Relaxed structures from a DFT study of B on Al's site next to interstitial N in AlN (P63mc)

They can include metastable forms, forms that only their symmetry keeps from distorting, and reference structures, such as a clean host or a free molecule. Many lattices were held, and may come from another functional. Learned potentials proposed many of the starting structures, and made any amorphous part.

A supercell with the defect (79 Al, 1 B and 81 N atoms, charge +3), relaxed in r2SCAN:
161
Lattice="-12.4285 0 0 6.2142 -5.3817 9.9579 -1.5536 13.4542 0" pbc="T T T"
Al -12.513 1.814 0.037
Al -3.116 1.797 0.006
Al -6.115 1.86 0.023
Al -10.938 4.55 0.034
Al -7.783 4.509 0.027
Al -1.577 4.493 0.004
Al -9.321 7.186 0.001
Al -6.213 7.178 0.003
Al -7.753 9.85 0.001
Al -9.317 12.425 0.022
Al -6.196 12.547 0.009
Al -12.446 12.558 0.026
Al -3.108 12.553 0.007
Al -9.571 1.94 0.106
N -10.875 -0.896 1.91
N -7.768 -0.864 1.861
N -4.661 -0.896 1.9
N -1.557 -0.899 1.911
N -9.348 1.806 1.925
N -6.248 1.783 1.864
N -3.129 1.787 1.897
N -0.022 1.794 1.92
N -10.888 4.49 1.915
N -7.771 4.487 1.91
N -4.676 4.474 1.892
N -1.563 4.475 1.896
N -9.313 7.181 1.897
N -6.211 7.181 1.907
N -3.104 7.165 1.907
N 0.012 7.177 1.886
N -10.858 9.886 1.88
N -7.761 9.88 1.898
N -4.66 9.869 1.908
N -1.544 9.867 1.907
Al -3.103 8.965 2.445
Al -10.906 0.891 2.522
Al -7.792 0.911 2.51
Al -4.668 0.89 2.499
Al -1.572 0.894 2.505
Al -9.331 3.615 2.522
Al -6.225 3.597 2.502
Al -3.114 3.585 2.489
Al -0.011 3.59 2.505
Al -10.865 6.286 2.492
Al -7.764 6.287 2.496
Al -4.664 6.272 2.481
Al -1.533 6.268 2.461
Al -9.313 8.972 2.483
Al -6.212 8.972 2.488
Al 0.024 8.965 2.457
Al -10.882 11.664 2.495
Al -7.761 11.666 2.496
Al -4.66 11.659 2.491
Al -1.557 11.661 2.489
N -9.313 -1.792 4.384
N -6.22 -1.786 4.387
N -3.113 -1.811 4.422
N -0.001 -1.809 4.405
N -7.77 0.899 4.387
N -4.669 0.897 4.388
N -1.561 0.884 4.402
N 1.55 0.885 4.406
N -9.311 3.584 4.403
N -6.205 3.585 4.39
N -3.101 3.584 4.387
N 0.011 3.577 4.398
N -7.744 6.281 4.396
N -4.641 6.282 4.4
N -1.511 6.261 4.362
N 1.587 6.268 4.385
N -9.302 8.969 4.384
N -6.194 8.982 4.42
N -3.095 8.964 4.371
N 0.04 8.952 4.357
Al -3.058 7.151 4.855
Al -1.51 9.838 4.857
Al -4.632 9.853 4.898
Al -7.771 -0.89 4.989
Al -4.674 -0.891 4.98
Al -1.556 -0.902 4.981
Al 1.559 -0.906 4.98
Al -9.326 1.792 4.991
Al -6.219 1.798 4.988
Al -3.11 1.793 4.981
Al -0.003 1.786 4.985
Al -7.76 4.485 4.984
Al -4.648 4.479 4.974
Al -1.539 4.468 4.965
Al 1.565 4.477 4.984
Al -9.299 7.173 4.976
Al -6.202 7.177 4.976
Al 0.044 7.156 4.95
Al -7.768 9.877 4.974
Al 1.577 9.865 4.959
N -2.927 7.271 6.801
N -1.55 9.666 6.8
N -6.221 -3.568 6.879
N 3.113 -3.589 6.863
N -7.782 -0.892 6.883
N -4.686 -0.888 6.881
N -1.571 -0.935 6.889
N 1.524 -0.948 6.88
N -6.219 1.812 6.881
N -3.107 1.789 6.881
N 0 1.774 6.88
N 3.1 1.777 6.886
N -7.754 4.487 6.881
N -4.626 4.527 6.877
N -1.536 4.472 6.869
N 1.572 4.467 6.883
N 0.067 7.141 6.858
N -9.288 7.178 6.88
N -6.178 7.206 6.887
B -2.579 8.664 7.019
N -3.09 -3.595 7.143
Al -0.024 -1.837 7.442
Al -1.442 6.23 7.447
Al -4.625 6.316 7.438
Al 0.086 8.901 7.447
Al -6.241 -1.776 7.485
Al 3.102 -1.799 7.469
Al -7.771 0.904 7.476
Al -4.675 0.927 7.471
Al -1.548 0.901 7.471
Al 1.547 0.875 7.468
Al -6.199 3.608 7.466
Al -3.091 3.587 7.465
Al 0.022 3.567 7.465
Al 3.12 3.573 7.473
Al 1.607 6.249 7.466
Al -7.752 6.266 7.471
Al 3.099 8.965 7.465
Al -3.151 -1.642 7.558
Al -6.357 8.93 7.556
N -2.088 -4.174 7.845
N -1.911 -4.274 9.13
N 1.525 -4.496 9.339
N -0.036 -1.815 9.336
N -4.651 6.32 9.332
N -1.547 6.295 9.341
N -4.75 -4.477 9.413
N 4.626 -4.489 9.364
N -6.235 -1.786 9.38
N 3.087 -1.802 9.366
N -3.161 -1.719 9.413
N -4.67 0.927 9.363
N -1.554 0.898 9.368
N 1.546 0.888 9.368
N 4.658 0.901 9.373
N -6.207 3.61 9.364
N -3.097 3.602 9.362
N 0.007 3.589 9.366
N 3.113 3.586 9.378
N -7.762 6.284 9.371
N 1.559 6.276 9.368
Al -4.654 4.482 9.944
Al 1.549 -0.89 9.953
Al -6.222 1.813 9.951
Al 3.104 1.79 9.956
Al 1.56 4.481 9.957
Al 4.663 4.488 9.956
